Relaxed structures from a DFT study of rutile TiO2 with 1 Ge for Ti in 8 formula units; (101) film clamped to the lattice of SnO2

They can include metastable forms, forms that only their symmetry keeps from distorting, and reference structures, such as a clean host or a free molecule. Many lattices were held, and may come from another functional. Learned potentials proposed many of the starting structures, and made any amorphous part.

A crystal, started in the rutile structure (1 Ge, 16 O and 7 Ti atoms), relaxed in PBEsol while clamped as a (101) film:
24
Lattice="4.7746 4.7887 -0.3032 4.7512 -4.7492 -0.2992 -4.7482 -0.0331 -5.5231" pbc="T T T"
O 3.928 0.82 -4.756
Ti 2.429 -2.257 -4.641
O 0.968 -1.027 -4.55
Ti 2.221 2.254 -4.594
O -0.876 0.764 -4.468
O 0.99 3.749 -4.534
Ti 4.882 0.129 -3.264
O 3.323 3.213 -3.217
O 1.477 -3.37 -3.062
O 3.274 -1.608 -3.137
O 1.505 1.388 -3.143
Ti -0.141 -0.177 -2.957
O 5.729 -1.015 -1.93
O 3.881 -3.976 -1.845
O 3.91 0.829 -1.848
Ge 2.299 -2.359 -1.707
Ti 2.307 2.419 -1.709
O 0.965 -1.009 -1.626
O 6.313 1.464 -0.586
O 3.321 -1.549 -0.359
Ti 4.59 -0.171 -0.364
O 3.314 3.21 -0.283
O 1.487 1.397 -0.211
Ti 0.141 0.068 -0.062

A crystal, started in the rutile structure (1 Ge, 16 O and 7 Ti atoms), relaxed in r2SCAN+rVV10 while clamped as a (101) film:
24
Lattice="4.735 4.7631 -0.2808 4.7199 -4.7311 -0.2777 -4.6861 -0.0308 -5.567" pbc="T T T"
O 3.898 0.82 -4.752
Ti 2.444 -2.268 -4.644
O 0.982 -1.019 -4.556
Ti 2.243 2.227 -4.611
O -0.862 0.774 -4.486
O 0.999 3.735 -4.544
Ti 4.838 0.103 -3.25
O 1.493 1.377 -3.153
O 3.316 3.198 -3.214
O 1.478 -3.354 -3.065
O 3.279 -1.589 -3.139
Ti -0.104 -0.159 -2.965
O 5.695 -1.009 -1.906
O 3.837 -3.936 -1.832
O 3.867 0.831 -1.833
Ge 2.322 -2.383 -1.707
Ti 2.311 2.395 -1.708
O 0.973 -1.008 -1.626
O 6.246 1.442 -0.557
O 3.301 -1.549 -0.352
Ti 4.573 -0.156 -0.341
O 3.297 3.203 -0.268
O 1.469 1.389 -0.207
Ti 0.126 0.047 -0.059

A crystal, started in the rutile structure (1 Ge, 16 O and 7 Ti atoms), relaxed in LDA while clamped as a (101) film:
24
Lattice="4.7007 4.7365 -0.3006 4.6917 -4.7125 -0.2984 -4.6382 -0.0256 -5.4874" pbc="T T T"
O 3.878 0.812 -4.734
Ti 2.44 -2.262 -4.612
Ti 2.246 2.215 -4.568
O 0.992 -1.009 -4.509
O 1.003 3.714 -4.499
O -0.845 0.78 -4.443
Ti 4.808 0.09 -3.238
O 3.299 3.179 -3.196
O 1.476 -3.337 -3.056
O 3.277 -1.577 -3.121
O 1.486 1.364 -3.125
Ti -0.088 -0.155 -2.934
O 5.663 -1.006 -1.912
O 3.812 -3.918 -1.839
O 3.842 0.828 -1.841
Ge 2.323 -2.384 -1.7
Ti 2.3 2.378 -1.7
O 0.971 -1.002 -1.613
O 6.196 1.425 -0.582
Ti 4.55 -0.15 -0.356
O 3.282 -1.543 -0.35
O 3.28 3.188 -0.28
O 1.459 1.384 -0.214
Ti 0.122 0.038 -0.053
